Relaxed structures: R-3m B(10-11) on Fm-3m SrO(100)

3 cells of B(10-11) on 5 of SrO(100), with [1-10-1] along [001]; the film is strained by +3.2% and −0.7% in the plane and −0.2% along its normal. The learned potential PET-MAD placed the film on the substrate, for up to three pairs of terminations. DFT then relaxed up to 6 Å on each side of the interface, with the rest of the substrate held and the rest of the film rigid, and the same atoms of each slab alone.

The interface (B144O35Sr35), relaxed in r2SCAN+rVV10:
214
Lattice="3.6408 3.6408 0 -10.9224 7.2816 0 0 0 46.08" pbc="T T F"
Sr 0 0 6.834
Sr -3.641 3.641 6.834
Sr 0 3.641 6.834
Sr -7.282 7.282 6.834
Sr -3.641 7.282 6.834
O -1.821 1.816 6.905
O -5.462 5.457 6.905
O -1.822 5.457 6.905
O -9.103 9.098 6.905
O -5.462 9.098 6.905
O -0.001 0.001 9.385
Sr -1.82 1.822 9.384
Sr 1.821 1.822 9.384
O -3.642 3.642 9.385
O -0.001 3.642 9.385
Sr -5.461 5.463 9.384
Sr -1.82 5.463 9.384
O -7.283 7.283 9.385
O -3.642 7.283 9.385
Sr -5.461 9.104 9.384
Sr 0 0 11.965
O -1.82 1.82 11.965
O 1.82 1.82 11.965
Sr -3.641 3.641 11.965
Sr 0 3.641 11.965
O -5.461 5.461 11.965
O -1.82 5.461 11.965
Sr -7.282 7.282 11.965
Sr -3.641 7.282 11.965
O -5.461 9.102 11.965
O 0 0 14.54
Sr -1.82 1.82 14.54
Sr 1.82 1.82 14.54
O -3.641 3.641 14.54
O 0 3.641 14.54
Sr -5.461 5.461 14.54
Sr -1.82 5.461 14.54
O -7.282 7.282 14.54
O -3.641 7.282 14.54
Sr -5.461 9.102 14.54
Sr 0 0 17.114
O -1.82 1.82 17.114
O 1.82 1.82 17.114
Sr -3.641 3.641 17.114
Sr 0 3.641 17.114
O -5.461 5.461 17.114
O -1.82 5.461 17.114
Sr -7.282 7.282 17.114
Sr -3.641 7.282 17.114
O -5.461 9.102 17.114
Sr -5.468 5.487 19.59
Sr -1.789 5.477 19.647
O -3.563 7.197 19.604
O -7.35 7.35 19.608
Sr -5.452 9.081 19.627
O -3.559 3.62 19.71
Sr -9.098 9.07 19.714
Sr -1.845 1.826 19.783
O 3.575 3.682 19.835
O -0.008 3.626 19.926
O -5.535 5.445 21.877
O -5.34 9.015 21.936
Sr -3.638 7.363 22.176
Sr -7.171 7.072 22.459
Sr -7.029 10.51 22.505
Sr -3.782 4.087 22.605
Sr -0.146 3.591 22.754
O -8.789 8.914 23.035
O -2.273 2.309 23.164
O -1.715 5.56 23.155
B -9.167 8.705 24.44
B -2.905 2.325 24.474
B -1.092 5.717 24.491
B 0.133 0.95 24.764
B -5.806 6.949 24.783
B -4.32 7.376 24.751
B 0.565 2.616 25.245
B -4.257 3.792 25.163
B 0.157 4.408 25.229
B -4.685 5.653 25.219
B -9.568 6.881 25.157
B -5.484 8.668 25.206
B -2.658 3.528 25.941
B -8.333 7.929 25.935
B -2.251 1.815 26.016
B 2.171 2.365 25.977
B -1.412 4.695 26.015
B -1.799 6.395 26.011
B -3.418 6.681 26.025
B -3.872 8.445 26.035
B -0.618 1.56 26.131
B 3.44 3.504 26.061
B -6.26 5.911 26.081
B -6.706 7.637 26.055
B -4.191 3.679 26.897
B -9.546 6.997 26.914
B 0.647 2.501 26.979
B 0.146 4.566 26.95
B -4.678 5.748 26.975
B -5.433 8.585 26.968
B -2.918 2.577 27.41
B -4.149 7.417 27.433
B -8.984 8.637 27.391
B 0.198 0.868 27.544
B -1.026 5.724 27.495
B -5.868 6.946 27.524
B -0.112 3.378 28.546
B -4.962 4.591 28.54
B -6.176 9.441 28.546
B -1.843 2.899 28.645
B -3.049 7.755 28.646
B -7.905 8.963 28.639
B -0.569 1.743 29.14
B -1.293 4.569 29.139
B -6.148 5.783 29.139
B -1.783 6.597 29.14
B -6.637 7.811 29.14
B -7.361 10.637 29.139
B 0.704 2.684 29.985
B -4.151 3.898 29.985
B 0.294 4.403 29.986
B -4.56 5.617 29.986
B -9.415 6.83 29.986
B -5.364 8.752 29.985
B -2.103 1.905 30.065
B 2.343 2.404 30.068
B -2.512 3.617 30.068
B -3.317 6.76 30.065
B -8.171 7.973 30.065
B -3.725 8.472 30.068
B -0.518 1.733 30.912
B -1.24 4.558 30.911
B -6.094 5.771 30.911
B -1.732 6.587 30.912
B -6.586 7.801 30.912
B -7.308 10.626 30.911
B 0.029 3.4 31.413
B -4.826 4.614 31.413
B -6.039 9.468 31.413
B -1.708 2.936 31.509
B -2.922 7.79 31.509
B -7.776 9.004 31.509
B -0.805 0.565 32.551
B 1.1 3.742 32.646
B -3.754 4.955 32.646
B -2.019 5.419 32.551
B -8.608 6.169 32.646
B -6.873 6.633 32.551
B -2 1.767 33.147
B 2.365 2.581 33.148
B -2.489 3.795 33.148
B -7.344 5.008 33.148
B -3.213 6.621 33.147
B -8.068 7.835 33.147
B -0.412 1.601 33.994
B -1.217 4.737 33.993
B -6.071 5.95 33.993
B -1.626 6.455 33.994
B -6.48 7.669 33.994
B -7.285 10.804 33.993
B 0.831 2.743 34.074
B -4.023 3.957 34.074
B 0.422 4.456 34.076
B -4.432 5.669 34.076
B -9.286 6.883 34.076
B -5.237 8.812 34.074
B -1.946 1.755 34.919
B 2.416 2.571 34.921
B -2.439 3.785 34.921
B -7.293 4.999 34.921
B -3.16 6.609 34.919
B -8.014 7.823 34.919
B -0.666 0.602 35.401
B -1.879 5.457 35.401
B -6.734 6.67 35.401
B 1.225 3.766 35.504
B -3.629 4.98 35.504
B -8.483 6.193 35.504
B -2.686 2.634 36.511
B -3.9 7.489 36.511
B -8.754 8.702 36.511
B 0.441 0.95 36.606
B -0.772 5.804 36.606
B -5.627 7.018 36.606
B 0.979 2.598 37.084
B -3.876 3.812 37.084
B 0.49 4.647 37.082
B -4.364 5.86 37.082
B -9.219 7.074 37.082
B -5.089 8.666 37.084
B -1.878 1.943 37.949
B -3.091 6.797 37.949
B -7.946 8.011 37.949
B -0.257 1.687 38.016
B -2.292 3.667 37.959
B -1.052 4.785 38.019
B -7.146 4.881 37.959
B -5.906 5.999 38.019
B -1.47 6.541 38.016
B -10.76 7.213 38.019
B -6.325 7.755 38.016
B -8.36 9.735 37.959
B 0.99 2.733 38.868
B -3.865 3.947 38.868
B 0.559 4.531 38.865
B -4.296 5.745 38.865
B -9.15 6.958 38.865
B -5.078 8.801 38.868
B 0.61 0.991 39.303
B -2.71 2.627 39.262
B -0.603 5.846 39.303
B -5.458 7.059 39.303
B -3.924 7.481 39.262
B -8.778 8.695 39.262

The strained slab of R-3m B(10-11) alone (B144), relaxed in r2SCAN+rVV10:
144
Lattice="3.6408 3.6408 0 -10.9224 7.2816 0 0 0 28" pbc="T T F"
B 0.248 0.878 6.735
B -3.085 2.514 6.704
B -0.965 5.733 6.735
B -5.82 6.946 6.735
B -4.298 7.368 6.704
B -9.153 8.582 6.704
B 0.618 2.586 7.125
B -4.237 3.8 7.125
B 0.175 4.439 7.129
B -4.68 5.653 7.129
B -9.534 6.866 7.129
B -5.45 8.654 7.125
B -0.589 1.556 8.038
B -2.215 1.825 7.986
B 2.214 2.364 7.992
B 3.469 3.477 8.039
B -2.64 3.578 7.992
B -1.386 4.69 8.039
B -6.24 5.904 8.039
B -1.802 6.41 8.038
B -3.428 6.679 7.986
B -6.657 7.624 8.038
B -8.283 7.893 7.986
B -3.854 8.432 7.992
B 0.669 2.498 8.918
B -4.185 3.711 8.918
B 0.186 4.547 8.92
B -4.668 5.761 8.92
B -9.523 6.974 8.92
B -5.399 8.566 8.918
B -2.911 2.562 9.4
B -4.125 7.416 9.4
B -8.979 8.63 9.4
B 0.225 0.871 9.496
B -0.989 5.726 9.496
B -5.843 6.939 9.496
B -0.087 3.371 10.516
B -4.941 4.585 10.516
B -6.155 9.439 10.516
B -1.815 2.894 10.619
B -3.029 7.749 10.619
B -7.883 8.962 10.619
B -0.542 1.74 11.111
B -1.266 4.566 11.11
B -6.12 5.78 11.11
B -1.755 6.594 11.111
B -6.61 7.808 11.111
B -7.334 10.634 11.11
B -2.076 1.902 12.037
B 2.37 2.401 12.039
B 0.731 2.682 11.956
B -2.484 3.614 12.039
B -4.123 3.895 11.956
B 0.321 4.4 11.957
B -4.533 5.614 11.957
B -9.387 6.827 11.957
B -3.289 6.756 12.037
B -8.144 7.97 12.037
B -3.698 8.469 12.039
B -5.337 8.749 11.956
B -0.491 1.73 12.883
B -1.213 4.554 12.882
B -6.067 5.768 12.882
B -1.705 6.584 12.883
B -6.559 7.798 12.883
B -7.28 10.623 12.882
B 0.056 3.397 13.384
B -4.798 4.611 13.384
B -6.012 9.465 13.384
B -1.681 2.933 13.48
B -2.894 7.787 13.48
B -7.748 9.001 13.48
B -0.778 0.562 14.522
B -1.991 5.416 14.522
B -6.846 6.63 14.522
B 1.128 3.739 14.617
B -3.727 4.952 14.617
B -8.581 6.166 14.617
B -1.972 1.764 15.118
B 2.393 2.578 15.119
B -2.462 3.792 15.119
B -7.316 5.005 15.119
B -3.186 6.618 15.118
B -8.04 7.832 15.118
B -0.385 1.598 15.965
B 0.859 2.74 16.045
B -3.996 3.954 16.045
B 0.45 4.453 16.047
B -1.189 4.734 15.965
B -4.404 5.666 16.047
B -6.043 5.947 15.965
B -1.599 6.452 15.965
B -9.259 6.88 16.047
B -6.453 7.666 15.965
B -5.209 8.809 16.045
B -7.257 10.801 15.965
B -1.919 1.752 16.89
B 2.443 2.568 16.892
B -2.411 3.782 16.892
B -7.266 4.996 16.892
B -3.133 6.606 16.89
B -7.987 7.82 16.89
B -0.638 0.599 17.372
B -1.852 5.454 17.372
B -6.706 6.667 17.372
B 1.253 3.763 17.475
B -3.602 4.977 17.475
B -8.456 6.19 17.475
B -2.659 2.631 18.482
B -3.872 7.486 18.482
B -8.727 8.699 18.482
B 0.469 0.947 18.577
B -0.745 5.801 18.577
B -5.599 7.015 18.577
B 1.006 2.595 19.056
B -3.848 3.809 19.056
B 0.517 4.644 19.053
B -4.337 5.857 19.053
B -9.191 7.071 19.053
B -5.062 8.663 19.056
B -1.85 1.94 19.92
B -2.264 3.664 19.93
B -7.119 4.878 19.93
B -3.064 6.794 19.92
B -7.918 8.008 19.92
B -8.332 9.732 19.93
B -0.229 1.684 19.987
B -1.024 4.782 19.99
B -5.879 5.996 19.99
B -1.443 6.538 19.987
B -10.733 7.21 19.99
B -6.297 7.752 19.987
B 1.017 2.73 20.839
B -3.837 3.944 20.839
B 0.586 4.528 20.836
B -4.268 5.741 20.836
B -9.123 6.955 20.836
B -5.051 8.798 20.839
B -2.683 2.624 21.233
B -3.897 7.478 21.233
B -8.751 8.692 21.233
B 0.638 0.988 21.274
B -0.576 5.843 21.274
B -5.43 7.056 21.274
